Relaxed surfaces of SrO (Pm-3m)

Miller indices refer to the conventional cell with roughly a = 3.1 Å. A slab's termination, or an adsorbate's site, needn't be the most stable one. Unless it was free, the lattice is the bulk crystal's, which may come from another functional.

A (221) slab (30 O and 30 Sr atoms), relaxed in r2SCAN with the first 26 atoms held:
60
Lattice="6.9384 0 0 -2.7754 8.3261 0 0 0 30.9147" pbc="T T F"
O -0.694 2.082 12.354
O -2.082 6.245 12.354
Sr 1.388 0.463 12.872
Sr 0 4.626 12.872
O 2.082 3.007 13.389
O 0.694 7.17 13.389
Sr 4.163 1.388 13.906
Sr 2.775 5.551 13.906
O 4.857 3.932 14.423
O 3.469 8.095 14.423
Sr 0 2.313 14.94
Sr -1.388 6.476 14.94
O 2.082 0.694 15.457
O 0.694 4.857 15.457
Sr 2.775 3.238 15.975
Sr 1.388 7.401 15.975
O 4.857 1.619 16.492
O 3.469 5.782 16.492
Sr 0 0 17.009
Sr -1.388 4.163 17.009
O 0.694 2.544 17.526
O -0.694 6.707 17.526
Sr 2.775 0.925 18.043
Sr 1.388 5.088 18.043
O 3.469 3.469 18.56
O 2.082 7.632 18.56
O 3.188 6.605 7.758
Sr 1.481 8.178 7.811
Sr -2.069 8.298 7.932
Sr 5.038 4.89 7.956
O -0.238 6.736 7.953
O 0.6 2.394 8.224
Sr 1.534 4.8 8.711
O 3.634 3.418 9.067
Sr 5.846 2.195 9.973
O 3.969 0.452 10.084
O -0.806 4.565 10.087
Sr 2.113 2.067 10.167
O 0.685 0.16 10.292
Sr -0.311 6.787 10.644
O 1.978 5.405 11.113
Sr 4.051 4.26 11.457
Sr 2.872 7.636 11.552
Sr 5.454 2.078 19.362
Sr 4.275 5.453 19.458
O -0.59 4.309 19.802
Sr 1.698 2.927 20.271
O 3.478 1.227 20.623
Sr -0.725 7.647 20.748
O 0.194 0.936 20.831
O 2.193 5.149 20.828
Sr 2.48 7.519 20.941
O 4.692 6.296 21.848
Sr -0.146 4.914 22.204
O 0.787 7.319 22.691
Sr 3.457 1.415 22.982
O 1.626 2.978 22.961
Sr 3.288 4.824 22.958
Sr -0.094 1.536 23.104
O 5.138 3.109 23.157

A (221) slab (15 O and 15 Sr atoms), relaxed in r2SCAN with the first 12 atoms held:
30
Lattice="4.3882 0 0 2.1941 6.5823 0 0 0 30.3975" pbc="T T F"
O 2.194 0 12.354
Sr 4.388 1.463 12.872
O 2.194 2.925 13.389
Sr 4.388 4.388 13.906
O 2.194 5.851 14.423
Sr 2.194 0.731 14.94
O 4.388 2.194 15.457
Sr 2.194 3.657 15.975
O 4.388 5.12 16.492
Sr 0 0 17.009
O 2.194 1.463 17.526
Sr 4.388 2.925 18.043
Sr 2.194 2.834 6.23
O 4.388 3.138 6.941
Sr 4.388 0.554 7.688
O 2.194 1.223 8.095
Sr 4.388 4.422 8.94
O 2.194 5.401 9.425
Sr 2.194 1.663 10.435
O 4.388 2.837 10.782
Sr 2.194 4.994 11.808
O 2.194 4.433 18.36
Sr 4.388 6.52 19.469
O 4.388 1.033 19.726
Sr 2.194 3.809 20.778
O 4.388 4.66 21.018
Sr 4.388 1.035 22.201
O 2.194 2.062 22.442
O 2.194 5.487 23.233
Sr 4.388 4.635 23.36

A (310) slab (30 O and 30 Sr atoms), relaxed in r2SCAN with the first 24 atoms held:
60
Lattice="6.2059 0 0 0 9.8124 0 0 0 30.1185" pbc="T T F"
O 1.551 3.925 12.606
O 4.654 3.925 12.606
Sr 0 8.831 12.606
Sr 3.103 8.831 12.606
O 1.551 0.981 13.587
O 4.654 0.981 13.587
Sr 0 5.887 13.587
Sr 3.103 5.887 13.587
Sr 0 2.944 14.569
Sr 3.103 2.944 14.569
O 1.551 7.85 14.569
O 4.654 7.85 14.569
Sr 0 0 15.55
Sr 3.103 0 15.55
O 1.551 4.906 15.55
O 4.654 4.906 15.55
O 1.551 1.962 16.531
O 4.654 1.962 16.531
Sr 0 6.869 16.531
Sr 3.103 6.869 16.531
Sr 0 3.925 17.512
Sr 3.103 3.925 17.512
O 1.551 8.831 17.512
O 4.654 8.831 17.512
Sr 3.515 0.579 7.075
Sr 0.216 7.318 7.324
O 1.968 8.843 7.537
O 2.158 2.441 7.696
Sr 0.285 3.922 7.68
O 5.036 9.007 8.11
O 4.878 5.693 8.301
O 1.6 5.661 8.627
Sr 0.638 0.64 8.787
Sr 3.372 4.065 9.03
Sr 3.322 7.533 9.26
O 5.424 2.696 9.425
Sr 0.075 5.752 10.539
O 1.708 0.448 10.836
O 4.674 7.342 11.469
Sr 0.002 2.307 11.68
Sr 3.062 2.106 11.816
O 1.529 7.042 11.862
Sr 6.165 0.837 18.303
O 4.632 5.714 18.257
Sr 3.105 0.637 18.438
O 1.571 5.414 18.65
O 4.811 2.496 19.283
Sr 3.178 7.004 19.579
O 2.321 0.248 20.694
Sr 0.219 5.223 20.858
Sr 0.269 8.692 21.088
Sr 3.741 2.304 21.332
O 4.703 7.095 21.491
O 1.775 7.063 21.818
O 1.933 3.749 22.008
O 5.261 0.503 22.422
Sr 3.388 8.834 22.439
O 5.071 3.913 22.582
Sr 3.319 5.438 22.794
Sr 0.412 2.365 23.044

A (100) slab (10 O and 10 Sr atoms), relaxed in r2SCAN with the first 10 atoms held:
20
Lattice="4.3882 0 0 0 4.3882 0 0 0 30.9147" pbc="T T F"
O 2.194 0 12.354
O 0 2.194 12.354
Sr 0 0 13.906
Sr 2.194 2.194 13.906
O 2.194 0 15.457
O 0 2.194 15.457
Sr 0 0 17.009
Sr 2.194 2.194 17.009
O 2.194 0 18.56
O 0 2.194 18.56
Sr 0 0 8.015
O 2.194 0 9.051
O 0 2.194 9.051
Sr 2.194 2.194 10.116
Sr 0 0 11.108
Sr 2.194 2.194 19.807
Sr 0 0 20.799
O 2.194 0 21.863
O 0 2.194 21.863
Sr 2.194 2.194 22.9

A (211) slab (12 O and 12 Sr atoms), relaxed in r2SCAN with the first 8 atoms held:
24
Lattice="4.3882 0 0 0 5.3744 0 0 0 29.3345" pbc="T T F"
Sr 0 0 12.767
O 0 2.687 12.767
O 2.194 0.896 14.034
Sr 2.194 3.583 14.034
Sr 0 1.791 15.301
O 0 4.479 15.301
Sr 2.194 0 16.567
O 2.194 2.687 16.567
O 0 4.442 7.641
Sr 0 1.775 7.855
Sr 2.194 4.695 8.431
O 2.194 2.302 8.711
O 0 0.848 10.238
Sr 0 3.641 10.452
Sr 2.194 1.508 11.123
O 2.194 4.361 11.321
O 0 1.013 18.013
Sr 0 3.866 18.212
Sr 2.194 1.733 18.882
O 2.194 4.527 19.096
O 0 3.073 20.623
Sr 0 0.68 20.903
Sr 2.194 3.599 21.48
O 2.194 0.933 21.694
